Relaxed point defects in SbBr3 (Pnma)

Each is one defect in a periodic cell, named by the atoms that it adds and removes. Nearby atoms may have rearranged, and its site needn't be the most stable one. Unless it was free, the lattice is the bulk crystal's, which may come from another functional.

One interstitial Al atom (AlBr36Sb12, charge +2, atomic moments summing to 0.5 μB), loosely relaxed in r2SCAN+rVV10:
49
Lattice="-8.123 0 -6.6979 0 -9.7704 -6.6979 -8.123 -9.7704 6.6979" pbc="T T T"
Br -10.634 -10.358 -9.249
Br -10.679 -13.936 -9.146
Br -8.457 -7.42 -9.061
Br -4.359 -7.463 -7.685
Br -6.471 -10.47 -7.583
Br -6.543 -4.673 -7.435
Sb -8.462 -11.767 -6.674
Sb -8.231 -2.788 -6.708
Sb -7.74 -7.302 -6.648
Br -9.494 -9.264 -5.874
Br -11.693 -12.121 -5.776
Br -1.279 -9.377 -5.845
Br -9.56 -5.701 -5.776
Br -9.69 -15.233 -5.717
Br -3.543 -12.31 -5.713
Br -13.673 -19.027 -4.256
Br -13.826 -15.037 -4.319
Br -7.705 -12.111 -4.291
Br -5.487 -9.114 -4.271
Br -7.53 -2.676 -4.273
Br -5.266 -5.573 -4.111
Sb -12.133 -7.145 -3.473
Sb -11.578 -17.951 -3.252
Sb -12.366 -12.218 -3.321
Sb -4.242 -12.228 -3.297
Sb -3.6 -7.675 -3.336
Sb -4.401 -3.066 -3.313
Br -10.719 -10.256 -2.52
Br -10.743 -13.924 -2.412
Br -8.624 -7.045 -2.413
Br -2.65 -0.737 -2.414
Br -8.656 -17.057 -2.338
Br -2.411 -4.273 -2.28
Br -6.787 -10.125 -1.059
Br -6.995 -13.783 -0.986
Br -14.643 -10.956 -1.048
Br -12.63 -7.098 -1.001
Br -4.404 -7.468 -0.941
Br -6.732 -4.257 -0.818
Sb -8.913 -11.249 -0.351
Sb -7.496 -17.713 -0.119
Sb -7.722 -6.646 -0.079
Br -9.665 -9.06 0.812
Br -11.745 -12.416 1.021
Br -9.521 -15.299 1.221
Al -7.511 -14.224 1.218
Br -7.865 -12.053 2.161
Br -5.651 -8.979 2.51
Br -5.709 -5.329 2.569

One interstitial Al atom (AlBr36Sb12, charge -3), relaxed in r2SCAN+rVV10:
49
Lattice="-8.123 0 -6.6979 0 -9.7704 -6.6979 -8.123 -9.7704 6.6979" pbc="T T T"
Br -10.668 -14.321 -9.025
Br -8.827 -6.925 -9.017
Br -10.725 -10.726 -8.81
Br -3.221 -10.279 -8.492
Br -6.938 -9.697 -8.169
Sb -7.138 -12.429 -7.796
Br -6.658 -4.155 -7.712
Br -4.478 -6.954 -7.031
Sb -8.625 -2.755 -6.875
Sb -7.992 -7.419 -6.648
Br -9.765 -9.056 -5.885
Br -9.267 -15.233 -5.766
Br -9.583 -5.406 -5.766
Br -3.595 -12.322 -5.353
Br -11.762 -12.183 -5.404
Br -7.347 -11.993 -5.279
Br -1.773 -9.195 -5.306
Br -13.911 -15.27 -4.939
Br -13.628 -19.057 -4.794
Br -5.696 -9.135 -4.529
Sb -4.163 -7.084 -4.462
Br -7.876 -2.361 -4.449
Br -5.954 -5.222 -4.201
Sb -12.487 -17.007 -3.69
Br -13.672 -9.34 -3.637
Br -5.98 -15.371 -3.445
Sb -4.213 -12.535 -2.874
Sb -12.028 -12.059 -2.866
Sb -4.655 -2.307 -2.914
Br -9.913 -10.626 -2.702
Br -10.911 -14.338 -2.552
Br -8.266 -7.41 -2.424
Br -2.918 -4.107 -2.306
Br -9.041 -17.14 -1.967
Br -4.269 -7.597 -1.51
Br -7.563 -13.568 -1.164
Br -15.414 -10.411 -0.981
Br -11.803 -7.769 -0.93
Br -6.206 -10.306 -0.589
Br -5.817 -4.889 -0.324
Sb -6.541 -7.549 -0.154
Sb -8.685 -11.58 0.095
Sb -8.172 -17.327 0.404
Br -11.362 -12.286 0.456
Al -10.676 -7.275 0.99
Br -9.519 -15.323 1.265
Br -9.24 -9.024 1.67
Sb -4.403 -7.262 2.051
Br -7.868 -12.305 2.431

One interstitial Ag atom (AgBr36Sb12, charge +1), relaxed in r2SCAN+rVV10:
49
Lattice="-8.123 0 -6.6979 0 -9.7704 -6.6979 -8.123 -9.7704 6.6979" pbc="T T T"
Br -10.689 -14.002 -9.164
Br -10.694 -10.388 -9.079
Br -8.612 -7.365 -8.965
Br -6.615 -10.435 -7.676
Br -4.593 -7.346 -7.718
Br -6.55 -4.262 -7.555
Sb -8.291 -12.201 -6.873
Sb -8.251 -2.507 -6.805
Sb -7.96 -7.332 -6.514
Br -9.716 -15.277 -5.83
Br -9.586 -5.492 -5.754
Br -11.668 -12.18 -5.659
Br -3.503 -12.168 -5.662
Br -9.619 -9.116 -5.707
Br -1.468 -9.148 -5.741
Br -7.629 -12.188 -4.425
Br -7.513 -2.352 -4.393
Br -13.572 -18.805 -4.337
Br -5.554 -9.151 -4.315
Br -13.717 -15.18 -4.22
Br -5.543 -5.532 -4.233
Sb -12.079 -7.209 -3.638
Sb -3.914 -7.365 -3.472
Sb -11.979 -16.915 -3.429
Sb -12.412 -12.386 -3.256
Sb -4.207 -12.18 -3.221
Sb -4.168 -2.588 -3.067
Br -10.679 -14.121 -2.459
Br -10.803 -10.499 -2.361
Br -2.458 -4.344 -2.398
Br -2.594 -0.71 -2.354
Br -8.669 -17.146 -2.314
Br -8.734 -7.424 -2.297
Br -14.795 -10.429 -1.077
Br -12.727 -7.214 -1.135
Br -6.661 -10.397 -0.963
Br -4.633 -7.378 -1.036
Br -6.684 -4.291 -0.953
Br -6.609 -14.032 -0.912
Sb -8.24 -12.227 -0.142
Ag -12.143 -9.76 0.008
Sb -8.008 -17.085 0.142
Sb -7.989 -7.228 0.109
Br -9.645 -15.288 0.913
Br -11.64 -12.342 1.125
Br -9.531 -9.114 1.1
Br -7.59 -12.179 2.316
Br -5.542 -9.071 2.339
Br -5.651 -5.435 2.399

One interstitial Ag atom (AgBr36Sb12, charge +3), loosely relaxed in r2SCAN+rVV10:
49
Lattice="-8.123 0 -6.6979 0 -9.7704 -6.6979 -8.123 -9.7704 6.6979" pbc="T T T"
Br -10.672 -14.135 -9.093
Br -10.714 -10.474 -8.954
Br -8.7 -7.425 -8.952
Br -6.636 -10.503 -7.79
Br -4.576 -7.409 -7.837
Br -6.651 -4.282 -7.614
Sb -8.223 -12.312 -6.878
Sb -8.359 -2.52 -6.813
Sb -8.029 -7.221 -6.511
Br -9.609 -15.252 -5.776
Br -9.726 -5.414 -5.828
Br -1.585 -9.122 -5.694
Br -3.511 -12.182 -5.562
Br -9.609 -9.035 -5.594
Br -11.676 -12.139 -5.547
Br -13.359 -18.757 -4.57
Br -7.548 -12.12 -4.436
Br -5.54 -9.059 -4.436
Br -7.554 -2.296 -4.433
Br -13.636 -15.158 -4.258
Br -5.568 -5.402 -4.303
Sb -11.971 -7.225 -3.676
Sb -3.943 -7.264 -3.58
Sb -11.641 -16.694 -3.371
Sb -12.737 -12.625 -3.318
Sb -4.18 -12.277 -3.112
Sb -4.266 -2.546 -3.026
Br -2.511 -4.297 -2.509
Br -10.747 -14.16 -2.427
Br -8.729 -17.155 -2.302
Br -8.69 -7.472 -2.254
Br -2.675 -0.72 -2.293
Br -11.011 -10.559 -2.125
Br -14.949 -10.436 -1.15
Br -4.621 -7.356 -1.134
Br -6.543 -10.439 -1.012
Br -12.621 -7.41 -1.021
Br -6.54 -14.1 -0.891
Br -6.536 -4.356 -0.868
Sb -8.128 -12.238 -0.195
Ag -12.185 -9.771 -0.001
Sb -7.892 -7.235 0.128
Sb -8.113 -17.099 0.193
Br -9.689 -15.23 0.906
Br -11.746 -12.133 1.017
Br -9.419 -9.101 1.152
Br -7.521 -12.154 2.301
Br -5.444 -9.045 2.282
Br -5.6 -5.469 2.507

One interstitial Ag atom (AgBr36Sb12, charge -1), loosely relaxed in r2SCAN+rVV10:
49
Lattice="-8.123 0 -6.6979 0 -9.7704 -6.6979 -8.123 -9.7704 6.6979" pbc="T T T"
Br -10.389 -14.095 -9.315
Br -10.422 -10.335 -9.326
Br -8.63 -7.313 -9.054
Br -4.609 -7.333 -7.784
Br -6.708 -10.389 -7.659
Br -6.707 -4.332 -7.685
Sb -8.352 -12.261 -6.866
Sb -8.321 -2.513 -6.817
Br -11.785 -12.149 -6.61
Sb -7.982 -7.458 -6.597
Br -9.725 -15.181 -5.905
Br -9.691 -9.197 -5.827
Br -1.46 -9.139 -5.787
Br -9.581 -5.608 -5.796
Br -3.493 -12.221 -5.554
Ag -13.268 -12.248 -4.461
Br -13.688 -15.326 -4.36
Br -7.595 -12.238 -4.449
Br -7.496 -2.497 -4.424
Br -13.603 -18.94 -4.293
Br -5.564 -9.225 -4.323
Br -5.552 -5.581 -4.288
Sb -12.036 -7.411 -3.552
Sb -12.014 -17.066 -3.525
Sb -3.954 -7.423 -3.505
Sb -3.975 -12.24 -2.943
Sb -4.152 -2.408 -2.938
Br -10.498 -14.141 -2.573
Br -10.618 -10.234 -2.484
Br -8.628 -17.165 -2.33
Br -8.59 -7.321 -2.347
Br -2.562 -4.309 -2.288
Br -2.433 -0.625 -2.332
Sb -12.236 -12.243 -2.056
Br -6.927 -10.532 -1.097
Br -4.654 -7.484 -1.06
Br -12.763 -7.334 -1.115
Br -6.826 -14.11 -0.981
Br -14.864 -10.442 -1.044
Br -6.622 -4.276 -0.947
Sb -8.57 -12.341 -0.326
Sb -8.015 -17.042 0.134
Sb -8.008 -7.187 0.126
Br -9.762 -15.33 0.929
Br -9.616 -9.003 0.993
Br -11.776 -12.227 1.264
Br -7.847 -12.258 2.15
Br -5.626 -9.086 2.258
Br -5.457 -5.474 2.406

One interstitial Ag atom (AgBr36Sb12, charge -2, atomic moments summing to 0.5 μB), loosely relaxed in r2SCAN+rVV10:
49
Lattice="-8.123 0 -6.6979 0 -9.7704 -6.6979 -8.123 -9.7704 6.6979" pbc="T T T"
Br -10.517 -10.318 -9.298
Br -8.6 -7.396 -9.018
Br -6.677 -10.442 -7.673
Br -4.615 -7.297 -7.745
Br -6.741 -4.214 -7.721
Sb -8.376 -12.282 -6.846
Sb -8.584 -2.68 -6.677
Br -11.849 -12.316 -6.613
Sb -7.918 -7.706 -6.587
Br -9.717 -15.057 -5.855
Br -9.689 -9.432 -5.846
Br -1.375 -9.169 -5.771
Br -9.489 -5.887 -5.687
Br -3.553 -12.131 -5.542
Ag -13.341 -12.037 -4.496
Br -13.847 -15.285 -4.365
Br -7.598 -12.244 -4.43
Br -7.454 -2.422 -4.392
Br -13.51 -18.857 -4.268
Br -5.577 -9.208 -4.258
Br -5.597 -5.591 -4.316
Sb -12.025 -16.841 -3.491
Sb -11.888 -7.492 -3.544
Sb -3.946 -7.377 -3.523
Sb -4.144 -2.476 -2.993
Sb -3.997 -12.292 -2.914
Br -10.255 -4.229 -2.663
Br -10.787 -14.139 -2.535
Br -8.7 -17.218 -2.383
Br -10.762 -10.133 -2.414
Br -2.548 -4.407 -2.35
Br -2.437 -0.726 -2.309
Br -8.507 -7.288 -2.238
Sb -12.632 -12.008 -1.953
Br -7.083 -10.656 -1.182
Br -6.807 -14.219 -1.108
Br -14.544 -10.119 -1.098
Br -4.63 -7.455 -1.073
Br -12.562 -7.081 -1.125
Br -6.612 -4.28 -0.908
Sb -8.651 -12.574 -0.424
Sb -7.843 -17.228 0.011
Sb -7.95 -7.049 0.233
Br -9.583 -15.419 0.896
Br -9.548 -8.879 1.07
Br -11.795 -12.235 1.188
Br -7.949 -12.273 2.048
Br -5.6 -9.008 2.168
Br -5.236 -5.454 2.356

One interstitial Ag atom (AgBr36Sb12, atomic moments summing to 0.6 μB), loosely relaxed in r2SCAN+rVV10:
49
Lattice="-8.123 0 -6.6979 0 -9.7704 -6.6979 -8.123 -9.7704 6.6979" pbc="T T T"
Br -10.409 -14.102 -9.297
Br -10.384 -10.348 -9.311
Br -8.632 -7.319 -9.043
Br -4.605 -7.351 -7.784
Br -6.679 -4.335 -7.689
Br -6.651 -10.399 -7.643
Sb -8.288 -12.269 -6.861
Sb -8.33 -2.542 -6.83
Sb -7.984 -7.433 -6.585
Br -11.618 -12.123 -6.497
Br -9.688 -15.185 -5.86
Br -9.662 -9.182 -5.781
Br -1.486 -9.164 -5.823
Br -9.581 -5.558 -5.826
Br -3.515 -12.227 -5.571
Ag -13.421 -12.278 -4.716
Br -7.585 -12.234 -4.423
Br -7.501 -2.497 -4.446
Br -13.649 -18.949 -4.325
Br -13.693 -15.323 -4.341
Br -5.557 -9.25 -4.282
Br -5.562 -5.597 -4.293
Sb -12.039 -17.121 -3.526
Sb -3.951 -7.431 -3.506
Sb -12.054 -7.306 -3.544
Sb -4.214 -2.421 -3.061
Sb -3.95 -12.216 -3.006
Br -10.574 -14.085 -2.509
Br -10.634 -10.343 -2.4
Br -2.533 -0.627 -2.371
Br -8.659 -17.101 -2.338
Br -8.624 -7.357 -2.309
Br -2.629 -4.29 -2.331
Sb -12.335 -12.239 -2.225
Br -14.869 -10.457 -1.074
Br -4.63 -7.48 -1.059
Br -12.745 -7.304 -1.098
Br -6.854 -10.507 -1.01
Br -6.762 -14.083 -0.925
Br -6.574 -4.287 -0.941
Sb -8.488 -12.317 -0.277
Sb -8.02 -17.08 0.123
Sb -7.999 -7.21 0.151
Br -9.718 -15.334 0.945
Br -9.611 -9.025 1.011
Br -11.709 -12.227 1.151
Br -7.89 -12.244 2.258
Br -5.588 -9.088 2.318
Br -5.515 -5.445 2.415

One interstitial Ag atom (AgBr36Sb12, charge +2, atomic moments summing to 0.8 μB), loosely relaxed in r2SCAN+rVV10:
49
Lattice="-8.123 0 -6.6979 0 -9.7704 -6.6979 -8.123 -9.7704 6.6979" pbc="T T T"
Br -10.719 -14.031 -9.148
Br -10.7 -10.4 -9.058
Br -8.604 -7.376 -8.97
Br -4.566 -7.405 -7.775
Br -6.615 -10.441 -7.723
Br -6.549 -4.282 -7.54
Sb -8.284 -12.207 -6.883
Sb -8.288 -2.55 -6.796
Sb -7.973 -7.328 -6.51
Br -9.71 -15.256 -5.85
Br -9.601 -5.468 -5.784
Br -3.501 -12.184 -5.658
Br -9.629 -9.105 -5.664
Br -1.52 -9.15 -5.734
Br -11.686 -12.138 -5.608
Br -13.406 -18.78 -4.517
Br -7.645 -12.173 -4.426
Br -7.509 -2.33 -4.406
Br -5.557 -9.147 -4.342
Br -5.517 -5.509 -4.257
Br -13.663 -15.171 -4.23
Sb -12.061 -7.2 -3.655
Sb -3.914 -7.373 -3.487
Sb -11.78 -16.788 -3.398
Sb -12.593 -12.526 -3.287
Sb -4.212 -12.18 -3.218
Sb -4.182 -2.581 -3.043
Br -2.454 -4.333 -2.468
Br -10.717 -14.144 -2.448
Br -8.695 -17.141 -2.31
Br -8.731 -7.432 -2.284
Br -2.609 -0.727 -2.313
Br -10.959 -10.527 -2.182
Br -14.894 -10.429 -1.129
Br -12.704 -7.309 -1.074
Br -6.606 -10.4 -0.969
Br -4.63 -7.359 -1.048
Br -6.562 -14.042 -0.887
Br -6.663 -4.304 -0.921
Sb -8.184 -12.22 -0.152
Ag -12.173 -9.768 0.005
Sb -7.956 -7.203 0.105
Sb -8.06 -17.095 0.163
Br -9.677 -15.274 0.908
Br -11.664 -12.24 1.073
Br -9.471 -9.104 1.141
Br -7.554 -12.17 2.323
Br -5.517 -9.045 2.307
Br -5.66 -5.439 2.468

One interstitial Ag atom (AgBr36Sb12, charge -3), loosely relaxed in r2SCAN+rVV10:
49
Lattice="-8.123 0 -6.6979 0 -9.7704 -6.6979 -8.123 -9.7704 6.6979" pbc="T T T"
Br -8.435 -7.468 -9.097
Br -10.744 -10.181 -8.94
Br -10.892 -13.786 -8.81
Br -4.497 -7.43 -7.793
Br -6.515 -4.341 -7.692
Br -6.76 -10.328 -7.523
Sb -7.501 -7.901 -6.758
Sb -8.924 -12.573 -6.518
Sb -8.737 -2.99 -6.546
Br -9.26 -5.539 -5.792
Br -1.609 -9.316 -5.675
Br -9.706 -14.94 -5.608
Br -9.518 -9.04 -5.639
Br -11.557 -11.924 -5.364
Br -13.84 -15.247 -4.408
Br -5.339 -9.043 -4.357
Br -13.48 -18.872 -4.343
Br -5.388 -5.472 -4.266
Br -7.684 -12.164 -4.175
Br -7.691 -2.565 -4.246
Sb -12.061 -16.855 -3.578
Sb -11.996 -7.725 -3.495
Sb -3.673 -7.202 -3.459
Sb -3.989 -2.636 -3.049
Sb -4.425 -11.936 -2.808
Br -2.161 -4.419 -2.569
Br -2.329 -0.805 -2.463
Br -8.872 -17.37 -2.333
Br -10.902 -14.111 -2.279
Br -10.708 -10.236 -2.267
Br -8.871 -6.779 -2.348
Sb -12.699 -12.149 -1.903
Br -6.823 -14.711 -1.306
Sb -7.968 -12.411 -1.11
Br -6.919 -9.442 -1.109
Br -12.688 -7.393 -1.068
Br -4.372 -6.988 -1.015
Br -14.987 -10.466 -0.862
Br -6.818 -4.072 -0.801
Ag -5.42 -11.872 -0.254
Sb -7.854 -7.224 -0.037
Sb -8.023 -17.437 0.075
Br -12.009 -12.193 0.849
Br -9.586 -15.537 0.939
Br -3.224 -2.616 0.917
Br -9.673 -8.704 1.028
Br -7.585 -12.244 1.516
Br -5.169 -5.658 2.228
Br -5.8 -9.206 2.477
